Relaxed surfaces of TiZr3Hf2 (P-6m2)

Miller indices refer to the conventional cell with roughly a = 3.2 Å, c = 15.1 Å. A slab's termination, or an adsorbate's site, needn't be the most stable one. Unless it was free, the lattice is the bulk crystal's, which may come from another functional.

A (0001) slab (2 Hf, 1 Ti and 3 Zr atoms), relaxed in RPBE with the first 3 atoms held:
6
Lattice="3.2146 0 0 -1.6073 2.7839 0 0 0 27.8411" pbc="T T F"
Ti 0 0 6.35
Zr 0 1.856 8.617
Hf 0 0 11.284
Zr 0 1.856 13.851
Hf 0 0 16.519
Zr 0 1.856 18.95

A (0001) slab with H added as an adsorbate (1 H, 8 Hf, 4 Ti and 12 Zr atoms), relaxed in RPBE with the first 12 atoms held:
25
Lattice="6.4292 0 0 -3.2146 5.5678 0 0 0 27.8411" pbc="T T F"
Ti 0 0 6.35
Ti 3.215 0 6.35
Ti -1.607 2.784 6.35
Ti 1.607 2.784 6.35
Zr 0 1.856 8.617
Zr 3.215 1.856 8.617
Zr -1.607 4.64 8.617
Zr 1.607 4.64 8.617
Hf 0 0 11.284
Hf 3.215 0 11.284
Hf -1.607 2.784 11.284
Hf 1.607 2.784 11.284
Zr 0 1.858 13.844
Zr 3.215 1.856 13.847
Zr -1.605 4.639 13.844
Zr 1.605 4.639 13.844
Hf 0 0 16.502
Hf -1.598 2.789 16.508
Hf 1.598 2.789 16.508
Hf 0 5.558 16.508
Zr 3.215 1.856 18.905
Zr 0 1.821 18.99
Zr -1.637 4.657 18.99
Zr 1.637 4.657 18.99
H 0 0 20.106

A (0001) slab with H added as an adsorbate (1 H, 8 Hf, 4 Ti and 12 Zr atoms), relaxed in RPBE with the first 12 atoms held:
25
Lattice="6.4292 0 0 -3.2146 5.5678 0 0 0 27.8411" pbc="T T F"
Zr 0 1.856 6.365
Zr 3.215 1.856 6.365
Zr -1.607 4.64 6.365
Zr 1.607 4.64 6.365
Hf 0 0 8.798
Hf 3.215 0 8.798
Hf -1.607 2.784 8.798
Hf 1.607 2.784 8.798
Zr 0 1.856 11.46
Zr 3.215 1.856 11.46
Zr -1.607 4.64 11.46
Zr 1.607 4.64 11.46
Hf -1.605 2.783 13.992
Hf 1.62 2.805 14.035
Hf 3.203 5.547 14.035
Hf 0.01 5.562 14.044
Zr 0.03 1.839 16.589
Zr 3.25 1.884 16.658
Zr -1.614 4.595 16.658
Zr 1.587 4.652 16.86
Ti -1.469 2.704 18.936
Ti 0.156 0.138 19.028
Ti 3.008 0.119 19.004
Ti 1.566 2.579 19.028
H -0.023 1.869 20

A (0001) slab with H added as an adsorbate (1 H, 8 Hf, 4 Ti and 12 Zr atoms), relaxed in RPBE with the first 12 atoms held:
25
Lattice="6.4292 0 0 -3.2146 5.5678 0 0 0 27.8411" pbc="T T F"
Zr 0 1.856 6.365
Zr 3.215 1.856 6.365
Zr -1.607 4.64 6.365
Zr 1.607 4.64 6.365
Hf 0 0 8.798
Hf 3.215 0 8.798
Hf -1.607 2.784 8.798
Hf 1.607 2.784 8.798
Zr 0 1.856 11.46
Zr 3.215 1.856 11.46
Zr -1.607 4.64 11.46
Zr 1.607 4.64 11.46
Hf 0.011 0.01 14.035
Hf -1.594 2.788 14.035
Hf 1.603 2.781 14.012
Hf -0.016 5.559 14.018
Zr 3.225 1.832 16.628
Zr 1.592 4.66 16.628
Zr -1.617 4.634 16.743
Zr 0.035 1.876 16.773
Ti 1.806 2.899 18.924
Ti 3.315 0.058 18.975
Ti 4.721 2.709 19.037
Ti 3.099 5.518 19.037
H 4.812 0.922 19.974

A (0001) slab with OH added as an adsorbate (1 H, 8 Hf, 1 O, 4 Ti and 12 Zr atoms), relaxed in RPBE with the first 12 atoms held:
26
Lattice="6.4292 0 0 -3.2146 5.5678 0 0 0 27.8411" pbc="T T F"
Zr 0 1.856 6.365
Zr 3.215 1.856 6.365
Zr -1.607 4.64 6.365
Zr 1.607 4.64 6.365
Hf 0 0 8.798
Hf 3.215 0 8.798
Hf -1.607 2.784 8.798
Hf 1.607 2.784 8.798
Zr 0 1.856 11.46
Zr 3.215 1.856 11.46
Zr -1.607 4.64 11.46
Zr 1.607 4.64 11.46
Hf -1.607 2.784 14.018
Hf 1.606 2.791 14.028
Hf 0.004 5.562 14.029
Hf 3.212 5.566 14.03
Zr 3.198 1.847 16.676
Zr 0.019 1.857 16.688
Zr 1.613 4.646 16.698
Zr -1.6 4.654 16.694
Ti 4.809 2.767 18.898
Ti 0.006 0.013 19.028
Ti 3.216 0.016 19.025
Ti 1.621 2.779 19.021
O 1.613 0.932 20.13
H 1.612 0.934 21.104

A (0001) slab with OH added as an adsorbate (1 H, 8 Hf, 1 O, 4 Ti and 12 Zr atoms), relaxed in RPBE with the first 12 atoms held:
26
Lattice="6.4292 0 0 -3.2146 5.5678 0 0 0 27.8411" pbc="T T F"
Ti 0 0 6.35
Ti 3.215 0 6.35
Ti -1.607 2.784 6.35
Ti 1.607 2.784 6.35
Zr 0 1.856 8.617
Zr 3.215 1.856 8.617
Zr -1.607 4.64 8.617
Zr 1.607 4.64 8.617
Hf 0 0 11.284
Hf 3.215 0 11.284
Hf -1.607 2.784 11.284
Hf 1.607 2.784 11.284
Zr 0.002 1.855 13.842
Zr 3.212 1.855 13.842
Zr -1.607 4.643 13.843
Zr 1.607 4.64 13.849
Hf 0.014 0.008 16.52
Hf 3.2 0.008 16.52
Hf -1.608 2.785 16.487
Hf 1.607 2.768 16.519
Zr 1.606 4.64 18.882
Zr -0.028 1.872 18.979
Zr 3.241 1.872 18.979
Zr -1.608 4.609 18.979
O 1.607 0.929 20.279
H 1.606 0.928 21.251

A (0001) slab (8 Hf, 4 Ti and 12 Zr atoms), relaxed in RPBE with the first 12 atoms held:
24
Lattice="6.4292 0 0 -3.2146 5.5678 0 0 0 27.8411" pbc="T T F"
Zr 0 1.856 6.365
Zr 3.215 1.856 6.365
Zr -1.607 4.64 6.365
Zr 1.607 4.64 6.365
Hf 0 0 8.798
Hf 3.215 0 8.798
Hf -1.607 2.784 8.798
Hf 1.607 2.784 8.798
Zr 0 1.856 11.46
Zr 3.215 1.856 11.46
Zr -1.607 4.64 11.46
Zr 1.607 4.64 11.46
Hf -1.607 2.783 13.995
Hf 1.608 2.8 14.031
Hf 0.014 5.559 14.032
Hf 3.2 5.558 14.032
Zr -0.013 1.863 16.643
Zr 3.23 1.865 16.645
Zr -1.608 4.62 16.649
Zr 1.606 4.64 16.825
Ti -1.602 2.774 18.907
Ti 0.165 0.099 18.996
Ti 3.048 0.098 18.997
Ti 1.606 2.59 18.994
